Relaxed structures from a DFT study of interstitial Cu in SiC (P63mc)

They can include metastable forms and reference structures, such as a clean host or a free molecule. Learned potentials proposed many of the starting structures, and made any amorphous part.

A periodic cell (C80CuSi80, charge +1), relaxed in HSE06:
161
Lattice="-6.1455 10.6444 0 7.6819 -2.6611 -10.0561 -12.2911 -5.3222 0" pbc="T T T"
Si -1.53 -2.643 -10.055
Si -3.071 0 -10.055
Si -4.59 2.658 -10.054
Cu -9.222 3.548 -8.792
C -6.173 -5.308 -8.175
C -7.684 -2.662 -8.172
C -4.614 -2.654 -8.17
C -1.533 -2.651 -8.17
C 1.536 -2.655 -8.172
C 4.597 -2.662 -8.172
C -9.22 -0.029 -8.175
C -6.142 -0.005 -8.17
C -3.073 0 -8.171
C -0.001 0.003 -8.172
C 3.066 0.002 -8.173
C -4.598 2.661 -8.169
C -1.535 2.658 -8.171
C 1.534 2.656 -8.172
C -6.118 5.339 -8.172
C -3.068 5.323 -8.171
C -0.006 5.312 -8.172
C -3.071 -5.247 -8.144
C -10.822 2.622 -8.145
C -7.617 2.627 -8.143
Si -4.696 -6.161 -7.47
Si -6.153 -3.535 -7.539
Si -3.073 -3.509 -7.529
Si 0.006 -3.53 -7.538
Si -7.675 -0.898 -7.539
Si -4.608 -0.885 -7.539
Si -1.535 -0.879 -7.542
Si 1.532 -0.883 -7.544
Si 4.589 -0.889 -7.541
Si -9.22 1.676 -7.469
Si -6.112 1.757 -7.527
Si -3.066 1.772 -7.54
Si -0.001 1.772 -7.543
Si 3.07 1.774 -7.543
Si -4.591 4.434 -7.537
Si -1.539 4.428 -7.541
Si 1.525 4.421 -7.541
Si -7.596 4.486 -7.468
Si -3.081 7.096 -7.541
Si -0.037 7.075 -7.531
C -7.683 -6.21 -5.652
C -9.219 -3.547 -5.653
C -10.757 -0.885 -5.652
C -4.612 -0.887 -5.65
C -1.54 -0.886 -5.653
C 1.534 -0.886 -5.653
C -3.073 1.773 -5.651
C -0.001 1.775 -5.653
C -1.539 4.434 -5.652
C -3.076 7.096 -5.651
C -6.147 -3.548 -5.649
C -3.076 -3.54 -5.645
C -7.683 -0.886 -5.649
C -12.3 1.77 -5.647
C -9.22 1.769 -5.618
C -6.139 1.771 -5.643
C -10.762 4.439 -5.619
C -7.676 4.44 -5.617
C -4.609 4.436 -5.647
C -6.148 7.098 -5.649
Si -6.158 -5.316 -5.014
Si -7.683 -2.66 -5.032
Si -4.612 -2.657 -5.023
Si -1.537 -2.657 -5.027
Si -9.219 -0.012 -5.013
Si -6.144 -0.002 -5.023
Si -3.075 0 -5.031
Si -0.004 0 -5.038
Si 3.072 0 -5.037
Si -10.767 2.655 -5.016
Si -7.671 2.656 -5.015
Si -4.604 2.661 -5.023
Si -1.538 2.661 -5.034
Si 1.535 2.663 -5.037
Si -9.219 5.335 -5.016
Si -6.132 5.331 -5.01
Si -3.071 5.323 -5.027
Si -0.004 5.32 -5.028
Si -4.609 7.985 -5.033
Si -1.541 7.982 -5.028
C -9.214 -5.325 -3.152
C -10.755 -2.656 -3.152
C -0.006 -0.004 -3.152
C -7.679 -2.66 -3.148
C -4.611 -2.662 -3.14
C -12.292 0.002 -3.146
C -9.218 0 -3.138
C -6.147 -0.001 -3.14
C -3.078 -0.002 -3.147
C -13.826 2.659 -3.145
C -10.757 2.659 -3.138
C -7.68 2.661 -3.137
C -4.609 2.661 -3.14
C -1.54 2.662 -3.15
C -12.291 5.322 -3.138
C -9.219 5.322 -3.138
C -6.142 5.323 -3.133
C -3.072 5.322 -3.142
C -7.685 7.98 -3.145
C -4.609 7.98 -3.149
Si -10.756 -4.436 -2.559
Si -7.675 -4.431 -2.528
Si -12.299 -1.77 -2.532
Si -9.211 -1.772 -2.528
Si -6.144 -1.773 -2.513
Si -3.074 -1.775 -2.515
Si -13.828 0.886 -2.516
Si -10.756 0.885 -2.511
Si -7.68 0.887 -2.51
Si -4.611 0.887 -2.514
Si -1.547 0.889 -2.534
Si -15.363 3.539 -2.532
Si -12.292 3.547 -2.511
Si -9.218 3.547 -2.511
Si -6.143 3.548 -2.509
Si -3.074 3.549 -2.515
Si -10.753 6.21 -2.51
Si -7.681 6.208 -2.511
Si -4.606 6.208 -2.512
Si -6.147 8.861 -2.532
C -10.754 -4.436 -0.702
C -12.31 -1.757 -0.638
C -9.197 -1.755 -0.635
C -6.144 -1.773 -0.621
C -13.828 0.886 -0.624
C -10.755 0.887 -0.621
C -7.679 0.893 -0.622
C -4.616 0.888 -0.624
C -1.565 0.893 -0.639
C -15.357 3.522 -0.638
C -12.29 3.548 -0.621
C -9.218 3.546 -0.622
C -6.144 3.549 -0.622
C -3.074 3.548 -0.624
C -13.799 6.217 -0.635
C -10.747 6.209 -0.621
C -7.682 6.202 -0.622
C -4.608 6.208 -0.622
C -6.153 8.842 -0.638
C -9.219 8.869 -0.623
Si -10.754 -2.566 -0.075
Si -0.085 -0.049 -0.077
Si -15.281 5.276 -0.074
Si -7.673 -2.656 -0.002
Si -12.296 0.013 0.001
Si -6.148 0.003 0
Si -3.093 -0.004 -0.001
Si -13.818 2.65 0.001
Si -7.68 2.665 0
Si -4.612 2.661 -0.002
Si -1.544 2.664 -0.006
Si -9.216 5.317 0.001
Si -6.145 5.32 -0.001
Si -3.073 5.321 -0.001
Si -10.754 7.982 0
Si -7.694 7.967 0
Si -4.609 7.975 -0.005

A periodic cell (C80CuSi80, charge +1), relaxed in DD-r2SCAN (15.1% exact exchange):
161
Lattice="-6.1389 10.6328 0 7.6736 -2.6582 -10.0475 -12.2777 -5.3164 0" pbc="T T T"
Si -4.609 -2.645 -10.046
Si -1.528 -2.641 -10.046
Si -6.129 -0.011 -10.046
Si -3.067 0.001 -10.046
Si -4.585 2.656 -10.045
Si -1.532 2.654 -10.046
Cu -9.212 3.544 -8.783
C -6.166 -5.303 -8.168
C -7.676 -2.659 -8.165
C -4.609 -2.651 -8.163
C 1.534 -2.652 -8.165
C 4.592 -2.659 -8.165
C -1.531 -2.648 -8.163
C -9.21 -0.028 -8.167
C -6.135 -0.005 -8.163
C -3.07 0 -8.164
C -0.001 0.003 -8.165
C 3.063 0.002 -8.166
C -4.593 2.658 -8.162
C -1.533 2.655 -8.164
C 1.533 2.654 -8.165
C -6.112 5.333 -8.165
C -3.065 5.317 -8.164
C -0.006 5.307 -8.165
C -3.068 -5.242 -8.137
C -10.81 2.619 -8.138
C -7.609 2.624 -8.137
Si -4.69 -6.155 -7.464
Si -6.146 -3.531 -7.532
Si -3.07 -3.506 -7.522
Si 0.006 -3.527 -7.532
Si -7.666 -0.897 -7.532
Si -4.603 -0.884 -7.532
Si -1.533 -0.878 -7.535
Si 1.531 -0.882 -7.537
Si 4.584 -0.887 -7.535
Si -9.21 1.675 -7.464
Si -6.106 1.755 -7.521
Si -3.062 1.77 -7.534
Si -0.001 1.77 -7.536
Si 3.066 1.772 -7.536
Si -4.587 4.429 -7.53
Si -1.538 4.423 -7.534
Si 1.524 4.416 -7.534
Si -7.589 4.481 -7.463
Si -3.078 7.088 -7.534
Si -0.037 7.068 -7.524
C -7.675 -6.203 -5.647
C -9.209 -3.543 -5.648
C -6.14 -3.544 -5.644
C -3.072 -3.536 -5.64
C -10.745 -0.884 -5.647
C -7.675 -0.885 -5.644
C -4.607 -0.886 -5.645
C -1.538 -0.885 -5.648
C 1.532 -0.885 -5.648
C -12.287 1.769 -5.642
C -9.21 1.767 -5.615
C -6.133 1.769 -5.638
C -3.07 1.772 -5.646
C -0.001 1.773 -5.648
C -10.75 4.434 -5.615
C -7.668 4.435 -5.613
C -4.604 4.431 -5.642
C -1.537 4.43 -5.647
C -6.141 7.09 -5.644
C -3.073 7.088 -5.646
Si -6.151 -5.31 -5.009
Si -7.675 -2.658 -5.027
Si -4.607 -2.654 -5.019
Si -1.536 -2.654 -5.023
Si -9.21 -0.012 -5.009
Si -6.137 -0.002 -5.018
Si -3.072 0 -5.027
Si -0.004 0 -5.033
Si 3.069 0 -5.032
Si -10.755 2.652 -5.012
Si -7.663 2.654 -5.011
Si -4.599 2.658 -5.019
Si -1.536 2.658 -5.029
Si 1.533 2.66 -5.033
Si -9.209 5.329 -5.011
Si -6.126 5.325 -5.005
Si -3.068 5.317 -5.023
Si -0.004 5.314 -5.024
Si -4.604 7.976 -5.029
Si -1.54 7.974 -5.024
C -9.204 -5.319 -3.149
C -10.743 -2.653 -3.149
C -7.671 -2.657 -3.145
C -4.606 -2.659 -3.137
C -12.279 0.002 -3.143
C -9.208 0 -3.135
C -6.141 -0.001 -3.138
C -3.075 -0.002 -3.144
C -0.006 -0.003 -3.15
C -13.811 2.657 -3.143
C -10.745 2.657 -3.135
C -7.672 2.658 -3.135
C -4.604 2.658 -3.138
C -1.538 2.659 -3.147
C -12.278 5.316 -3.135
C -9.209 5.317 -3.135
C -6.136 5.318 -3.131
C -3.069 5.316 -3.139
C -7.677 7.972 -3.142
C -4.604 7.971 -3.146
Si -10.744 -4.431 -2.556
Si -7.667 -4.426 -2.525
Si -12.285 -1.768 -2.529
Si -9.201 -1.77 -2.525
Si -6.137 -1.771 -2.51
Si -3.071 -1.773 -2.513
Si -13.813 0.885 -2.513
Si -10.744 0.885 -2.509
Si -7.671 0.887 -2.508
Si -4.606 0.886 -2.512
Si -1.545 0.888 -2.531
Si -15.346 3.536 -2.529
Si -12.279 3.543 -2.509
Si -9.208 3.543 -2.509
Si -6.136 3.544 -2.507
Si -3.071 3.545 -2.513
Si -10.741 6.204 -2.508
Si -7.673 6.201 -2.508
Si -4.601 6.201 -2.509
Si -6.141 8.851 -2.529
C -10.742 -4.431 -0.7
C -12.296 -1.755 -0.637
C -9.188 -1.754 -0.634
C -6.137 -1.771 -0.621
C -13.813 0.885 -0.624
C -10.743 0.886 -0.62
C -7.671 0.892 -0.621
C -4.611 0.887 -0.623
C -1.562 0.892 -0.638
C -15.341 3.52 -0.637
C -12.276 3.544 -0.62
C -9.208 3.543 -0.621
C -6.138 3.545 -0.621
C -3.071 3.545 -0.623
C -13.785 6.21 -0.634
C -10.736 6.203 -0.62
C -7.674 6.196 -0.621
C -4.603 6.201 -0.621
C -6.146 8.833 -0.637
C -9.209 8.86 -0.623
Si -10.742 -2.564 -0.073
Si -0.084 -0.049 -0.075
Si -15.265 5.27 -0.072
Si -7.665 -2.654 -0.002
Si -6.142 0.003 0
Si -3.089 -0.003 -0.001
Si -7.672 2.662 0
Si -4.608 2.658 -0.001
Si -1.543 2.661 -0.005
Si -6.139 5.314 0
Si -3.07 5.316 -0.001
Si -10.742 7.973 0.001
Si -7.686 7.959 0
Si -4.605 7.967 -0.004

A periodic cell (C80CuSi80, charge +1), relaxed in r2SCAN:
161
Lattice="-6.1557 10.662 0 7.6947 -2.6655 -10.0772 -12.3115 -5.331 0" pbc="T T T"
Si -4.622 -2.652 -10.076
Si -1.532 -2.648 -10.075
Si -6.146 -0.011 -10.076
Si -3.076 0.001 -10.076
Si -4.598 2.663 -10.074
Si -1.537 2.661 -10.076
Cu -9.238 3.554 -8.808
C -6.183 -5.317 -8.192
C -3.076 -5.255 -8.161
C -7.697 -2.666 -8.19
C -4.621 -2.659 -8.187
C -1.535 -2.655 -8.187
C 1.538 -2.659 -8.189
C 4.604 -2.666 -8.189
C -9.235 -0.029 -8.192
C -6.152 -0.005 -8.187
C -3.078 0.001 -8.188
C -0.001 0.003 -8.189
C 3.071 0.002 -8.19
C -10.841 2.626 -8.162
C -7.629 2.631 -8.161
C -4.606 2.666 -8.186
C -1.537 2.662 -8.188
C 1.537 2.661 -8.19
C -6.129 5.348 -8.189
C -3.073 5.332 -8.188
C -0.006 5.321 -8.189
Si -6.163 -3.541 -7.555
Si 0.005 -3.536 -7.554
Si -7.687 -0.899 -7.554
Si -4.615 -0.887 -7.555
Si -1.538 -0.88 -7.558
Si 1.535 -0.884 -7.559
Si 4.597 -0.89 -7.557
Si -3.071 1.775 -7.556
Si -0.001 1.775 -7.559
Si 3.075 1.777 -7.559
Si -4.599 4.442 -7.552
Si -1.542 4.435 -7.557
Si 1.528 4.428 -7.556
Si -3.086 7.108 -7.556
Si -4.704 -6.171 -7.485
Si -3.078 -3.515 -7.544
Si -9.236 1.679 -7.485
Si -6.122 1.76 -7.543
Si -7.609 4.493 -7.484
Si -0.037 7.087 -7.546
C -7.696 -6.22 -5.664
C -9.235 -3.553 -5.665
C -6.157 -3.553 -5.661
C -3.081 -3.546 -5.657
C -10.775 -0.886 -5.664
C -7.696 -0.887 -5.661
C -4.619 -0.888 -5.662
C -1.542 -0.887 -5.665
C 1.537 -0.888 -5.665
C -12.321 1.773 -5.659
C -6.149 1.774 -5.655
C -3.078 1.776 -5.663
C -0.001 1.778 -5.665
C -4.617 4.443 -5.659
C -1.541 4.442 -5.663
C -6.158 7.11 -5.661
C -3.081 7.108 -5.663
C -9.235 1.772 -5.631
C -10.78 4.446 -5.632
C -7.689 4.447 -5.63
Si -6.168 -5.324 -5.024
Si -7.696 -2.665 -5.042
Si -4.62 -2.661 -5.033
Si -1.54 -2.661 -5.037
Si -9.235 -0.012 -5.024
Si -6.154 -0.002 -5.033
Si -3.08 0 -5.041
Si -0.004 0 -5.048
Si 3.077 0 -5.047
Si -10.785 2.66 -5.027
Si -7.684 2.661 -5.025
Si -4.612 2.666 -5.033
Si -1.541 2.665 -5.044
Si 1.537 2.667 -5.047
Si -9.234 5.344 -5.026
Si -6.143 5.339 -5.02
Si -3.077 5.332 -5.037
Si -0.004 5.329 -5.038
Si -4.617 7.998 -5.043
Si -1.544 7.996 -5.038
C -9.23 -5.333 -3.158
C -10.773 -2.661 -3.158
C -7.692 -2.664 -3.154
C -12.312 0.001 -3.152
C -3.083 -0.002 -3.154
C -0.006 -0.003 -3.159
C -13.849 2.664 -3.152
C -1.543 2.666 -3.156
C -7.698 7.994 -3.152
C -4.617 7.993 -3.155
C -4.618 -2.666 -3.147
C -9.234 0 -3.145
C -6.157 -0.001 -3.147
C -10.775 2.664 -3.145
C -7.693 2.665 -3.144
C -4.617 2.666 -3.147
C -12.311 5.331 -3.145
C -9.234 5.331 -3.145
C -6.153 5.332 -3.14
C -3.077 5.331 -3.149
Si -10.774 -4.444 -2.563
Si -7.688 -4.438 -2.532
Si -12.319 -1.773 -2.537
Si -9.227 -1.775 -2.532
Si -6.154 -1.776 -2.518
Si -3.079 -1.778 -2.52
Si -13.851 0.888 -2.521
Si -10.774 0.887 -2.516
Si -7.692 0.889 -2.515
Si -4.619 0.888 -2.519
Si -1.549 0.891 -2.538
Si -15.389 3.546 -2.536
Si -12.313 3.553 -2.516
Si -9.233 3.553 -2.516
Si -6.153 3.554 -2.515
Si -3.079 3.555 -2.52
Si -10.771 6.221 -2.515
Si -7.694 6.218 -2.516
Si -4.614 6.218 -2.517
Si -6.157 8.876 -2.537
C -10.772 -4.443 -0.703
C -12.33 -1.76 -0.639
C -9.213 -1.758 -0.637
C -6.154 -1.776 -0.623
C -13.851 0.888 -0.625
C -10.773 0.889 -0.622
C -7.692 0.894 -0.623
C -4.623 0.889 -0.625
C -1.567 0.895 -0.64
C -15.383 3.529 -0.639
C -12.31 3.554 -0.622
C -9.233 3.552 -0.623
C -6.154 3.555 -0.623
C -3.079 3.554 -0.625
C -13.823 6.227 -0.636
C -10.765 6.22 -0.622
C -7.695 6.213 -0.623
C -4.615 6.219 -0.623
C -9.235 8.884 -0.625
C -6.163 8.857 -0.639
Si -10.772 -2.571 -0.073
Si -0.084 -0.049 -0.075
Si -15.307 5.285 -0.072
Si -7.686 -2.661 -0.001
Si -6.158 0.003 0
Si -3.098 -0.004 0
Si -7.693 2.669 0.001
Si -4.62 2.666 -0.001
Si -1.547 2.668 -0.005
Si -6.156 5.329 0
Si -3.078 5.33 -0.001
Si -10.772 7.995 0.001
Si -7.707 7.981 0
Si -4.617 7.989 -0.004
